Relaxed structures: R-3m RbNdS2(10-14) on P42/mnm SnO2(101)

3 cells of RbNdS2(10-14) on 4 of SnO2(101), with [12-3-1] along [010]; the film is strained by +0.7% and −5.0% in the plane and +1.5% along its normal. The learned potential PET-MAD placed the film on the substrate, for up to three pairs of terminations. DFT then relaxed up to 6 Å on each side of the interface, with the rest of the substrate held and the rest of the film rigid, and the same atoms of each slab alone.

The interface (18 Nd, 112 O, 18 Rb, 36 S and 56 Sn atoms), relaxed in r2SCAN+rVV10:
240
Lattice="-9.5039 0 0 -4.7519 -11.4633 0 0 0 50.4" pbc="T T F"
O -13.38 -10.475 7.167
O -8.627 -10.475 7.167
O -8.009 -7.612 7.166
O -3.257 -7.612 7.166
O -8.627 -4.743 7.167
O -3.876 -4.743 7.167
O -8.009 -1.88 7.166
O -3.257 -1.88 7.166
Sn -12.061 -9.236 8.04
Sn -7.309 -9.236 8.04
Sn -9.322 -6.371 8.04
Sn -4.57 -6.371 8.04
Sn -7.309 -3.505 8.04
Sn -2.557 -3.505 8.04
Sn -9.322 -0.64 8.04
Sn -4.57 -0.64 8.04
O -10.97 -10.95 8.738
O -6.218 -10.95 8.738
O -10.415 -8.085 8.74
O -5.663 -8.085 8.74
O -10.97 -5.218 8.738
O -6.218 -5.218 8.738
O -10.415 -2.353 8.74
O -5.663 -2.353 8.74
O -12.801 -9.436 9.921
O -8.049 -9.436 9.921
O -8.584 -6.572 9.922
O -3.832 -6.572 9.922
O -8.049 -3.705 9.921
O -3.297 -3.705 9.921
O -8.584 -0.84 9.922
O -3.832 -0.84 9.922
Sn -11.848 -11.106 10.647
Sn -7.097 -11.106 10.647
Sn -9.536 -8.242 10.647
Sn -4.784 -8.242 10.647
Sn -7.097 -5.375 10.647
Sn -2.345 -5.375 10.647
Sn -9.536 -2.51 10.647
Sn -4.784 -2.51 10.647
O -10.431 -9.895 11.468
O -5.679 -9.895 11.468
O -10.956 -7.03 11.466
O -6.204 -7.03 11.466
O -10.431 -4.164 11.468
O -5.679 -4.164 11.468
O -6.204 -1.299 11.466
O -1.452 -1.299 11.466
O -12.803 -11.231 12.495
O -8.052 -11.231 12.495
O -8.58 -8.365 12.495
O -3.828 -8.365 12.495
O -8.052 -5.5 12.495
O -3.3 -5.5 12.495
O -8.58 -2.634 12.495
O -3.828 -2.634 12.495
Sn -9.504 -10.027 13.307
Sn -4.752 -10.027 13.307
Sn -11.88 -7.161 13.307
Sn -7.128 -7.161 13.307
Sn -9.504 -4.295 13.307
Sn -4.752 -4.295 13.307
Sn -7.128 -1.43 13.307
Sn -2.376 -1.43 13.307
O -10.956 -8.823 14.119
O -6.204 -8.823 14.119
O -10.427 -5.957 14.119
O -5.675 -5.957 14.119
O -6.204 -3.091 14.119
O -1.452 -3.091 14.119
O -5.676 -0.226 14.119
O -0.924 -0.226 14.119
O -13.332 -10.157 15.152
O -8.58 -10.157 15.152
O -8.052 -7.292 15.152
O -3.299 -7.292 15.152
O -8.58 -4.426 15.152
O -3.828 -4.426 15.152
O -8.052 -1.56 15.152
O -3.299 -1.56 15.152
Sn -11.88 -8.953 15.964
Sn -7.128 -8.953 15.964
Sn -9.504 -6.087 15.964
Sn -4.752 -6.087 15.964
Sn -7.128 -3.222 15.964
Sn -2.376 -3.222 15.964
Sn -9.504 -0.356 15.964
Sn -4.752 -0.356 15.964
O -10.956 -10.615 16.776
O -6.204 -10.615 16.776
O -10.427 -7.749 16.776
O -5.675 -7.749 16.776
O -10.956 -4.883 16.776
O -6.204 -4.883 16.776
O -5.675 -2.017 16.776
O -0.923 -2.017 16.776
O -12.803 -9.084 17.809
O -8.052 -9.084 17.809
O -8.58 -6.218 17.809
O -3.828 -6.218 17.809
O -8.052 -3.352 17.809
O -3.3 -3.352 17.809
O -8.58 -0.486 17.809
O -3.828 -0.486 17.809
Sn -11.88 -10.745 18.621
Sn -7.128 -10.745 18.621
Sn -9.504 -7.879 18.621
Sn -4.752 -7.879 18.621
Sn -7.128 -5.014 18.621
Sn -2.376 -5.014 18.621
Sn -9.504 -2.148 18.621
Sn -4.752 -2.148 18.621
O -10.427 -9.541 19.433
O -5.675 -9.541 19.433
O -10.956 -6.675 19.433
O -6.204 -6.675 19.433
O -10.427 -3.809 19.433
O -5.676 -3.809 19.433
O -6.204 -0.944 19.433
O -1.452 -0.944 19.433
O -3.809 -8.023 20.447
O -12.77 -10.878 20.466
O -8.071 -10.873 20.461
O -8.572 -8.009 20.461
O -3.324 -5.157 20.475
O -8.039 -5.14 20.458
O -3.849 -2.288 20.485
O -8.574 -2.248 20.468
Sn -9.477 -3.925 21.237
Sn -4.695 -9.678 21.251
Sn -9.508 -9.64 21.293
Sn -11.95 -6.817 21.335
Sn -7.114 -6.788 21.269
Sn -4.726 -3.963 21.332
Sn -7.106 -1.065 21.268
Sn -2.415 -1.079 21.259
O -5.671 -11.343 21.974
O -6.153 -8.467 21.986
O -10.472 -5.583 21.974
O -6.193 -2.722 22.047
O -1.458 -2.749 22.011
O -10.378 -11.353 22.064
O -10.976 -8.466 22.144
O -5.701 -5.573 22.158
O -13.312 -9.883 23.128
O -8.514 -9.851 23.132
O -8.1 -7.03 23.056
O -8.641 -4.038 23.1
O -3.397 -6.945 23.22
O -7.958 -1.155 23.208
O -3.152 -1.197 23.208
O -3.838 -4.046 23.273
Sn -9.559 -5.82 23.736
Sn -6.961 -8.735 23.801
Sn -0.153 -0.07 23.815
Sn -2.139 -2.978 23.902
Sn -7.004 -2.828 23.903
Sn -4.747 -0.096 23.899
Sn -11.858 -8.644 24.046
Sn -5 -5.735 24.142
O -5.377 -1.808 24.731
O -0.782 -1.721 24.722
O -10.719 -10.254 24.795
O -6.149 -10.288 24.771
O -6.009 -7.359 24.798
O -10.482 -7.248 24.759
O -10.848 -4.624 24.772
O -6.604 -4.497 24.77
S -12.859 -8.649 26.291
S -4.611 -5.31 26.581
Nd -11.479 -6.08 26.701
Nd -4.512 -2.452 27.075
S -8.239 -11.345 27.203
Nd -10.684 -10.155 27.211
Rb -8.055 -4.448 27.203
Rb -0.483 -0.489 27.236
Rb -6.309 -8.419 27.283
S -7.035 -1.328 27.269
S -1.779 -3.345 27.46
S -9.283 -7.568 27.557
S -2.682 -6.331 29.709
S -4.409 -2.553 29.951
S -10.701 -10.139 30.071
Rb -5.716 -5.623 30.23
Nd -1.827 -3.666 30.206
Nd -8.191 -11.329 30.261
Nd -9.709 -7.456 30.269
Rb -4.154 -9.358 30.367
Rb -7.372 -1.713 30.414
S -7.157 -8.671 30.547
S -8.744 -4.762 30.535
S -0.891 -0.93 30.531
S -8.248 -11.364 33.122
S -9.832 -7.543 33.122
S -1.912 -3.722 33.122
Rb -11.229 -10.515 33.374
Nd -7.269 -8.608 33.373
Rb -3.309 -6.694 33.374
Nd -8.853 -4.787 33.373
Rb -4.893 -2.873 33.374
Nd -0.933 -0.966 33.373
S -4.702 -9.665 33.626
S -6.287 -5.843 33.626
S -7.87 -2.022 33.626
S -7.336 -8.631 36.235
S -8.919 -4.81 36.235
S -1 -0.989 36.235
Nd -4.773 -9.696 36.486
Rb -10.316 -7.782 36.487
Nd -6.357 -5.875 36.486
Rb -2.396 -3.961 36.487
Nd -7.941 -2.054 36.486
Rb -3.981 -0.14 36.487
S -11.71 -10.753 36.739
S -3.79 -6.932 36.739
S -5.374 -3.111 36.739
S -4.766 -9.65 39.42
S -6.35 -5.829 39.42
S -7.934 -2.007 39.42
Nd -11.728 -10.777 39.662
Rb -7.725 -8.838 39.663
Nd -3.808 -6.955 39.662
Rb -9.309 -5.017 39.663
Nd -5.392 -3.134 39.662
Rb -1.39 -1.196 39.663
S -10.715 -8.051 39.83
S -2.795 -4.23 39.83
S -4.379 -0.409 39.83
S -11.615 -10.712 42.563
Nd -10.597 -7.985 42.64
S -3.695 -6.891 42.563
Nd -2.677 -4.164 42.64
S -5.279 -3.07 42.563
Nd -4.261 -0.343 42.64
Rb -5.112 -9.94 43.017
S -8.146 -9.169 42.987
Rb -6.696 -6.119 43.017
S -9.73 -5.348 42.987
Rb -8.28 -2.298 43.017
S -1.81 -1.527 42.987

The strained slab of R-3m RbNdS2(10-14) alone (18 Nd, 18 Rb and 36 S atoms), relaxed in r2SCAN+rVV10:
72
Lattice="-9.5039 0 0 -4.7519 -11.4633 0 0 0 30.24" pbc="T T F"
Rb -6.694 -8.309 7.067
Rb -8.278 -4.488 7.067
Rb -0.358 -0.666 7.067
S -13.137 -9.043 7.153
S -5.217 -5.222 7.153
S -6.801 -1.401 7.153
S -8.123 -11.354 7.583
Nd -10.707 -10.244 7.57
S -9.707 -7.532 7.583
Nd -2.787 -6.423 7.57
S -1.787 -3.711 7.583
Nd -4.371 -2.602 7.57
S -10.609 -10.178 10.3
S -2.689 -6.357 10.3
S -4.273 -2.536 10.3
Nd -8.027 -11.289 10.439
Rb -4.127 -9.417 10.448
Nd -9.611 -7.468 10.439
Rb -5.711 -5.596 10.448
Nd -1.692 -3.646 10.439
Rb -7.295 -1.774 10.448
S -7.098 -8.613 10.68
S -8.682 -4.792 10.68
S -0.762 -0.971 10.68
S -8.096 -11.335 13.31
S -9.68 -7.514 13.31
S -1.76 -3.693 13.31
Rb -11.077 -10.486 13.562
Nd -7.117 -8.579 13.561
Rb -3.157 -6.665 13.562
Nd -8.701 -4.758 13.561
Rb -4.741 -2.844 13.562
Nd -0.781 -0.937 13.561
S -4.55 -9.636 13.814
S -6.134 -5.815 13.814
S -7.718 -1.994 13.814
S -7.184 -8.602 16.424
S -8.767 -4.781 16.424
S -0.847 -0.96 16.424
Nd -4.621 -9.668 16.674
Rb -10.164 -7.753 16.675
Nd -6.205 -5.846 16.674
Rb -2.244 -3.932 16.675
Nd -7.789 -2.025 16.674
Rb -3.828 -0.111 16.675
S -11.558 -10.724 16.927
S -3.638 -6.903 16.927
S -5.222 -3.082 16.927
S -4.614 -9.621 19.609
S -6.198 -5.8 19.609
S -7.782 -1.979 19.609
Nd -11.576 -10.748 19.85
Rb -7.573 -8.809 19.851
Nd -3.656 -6.927 19.85
Rb -9.157 -4.988 19.851
Nd -5.24 -3.106 19.85
Rb -1.237 -1.167 19.851
S -10.562 -8.023 20.019
S -2.643 -4.201 20.019
S -4.226 -0.38 20.019
S -11.463 -10.683 22.751
Nd -10.444 -7.956 22.828
S -3.543 -6.862 22.751
Nd -2.525 -4.135 22.828
S -5.127 -3.041 22.751
Nd -4.109 -0.314 22.828
Rb -4.96 -9.911 23.205
S -7.994 -9.14 23.175
Rb -6.544 -6.09 23.205
S -9.578 -5.319 23.175
Rb -8.128 -2.269 23.205
S -1.658 -1.498 23.175
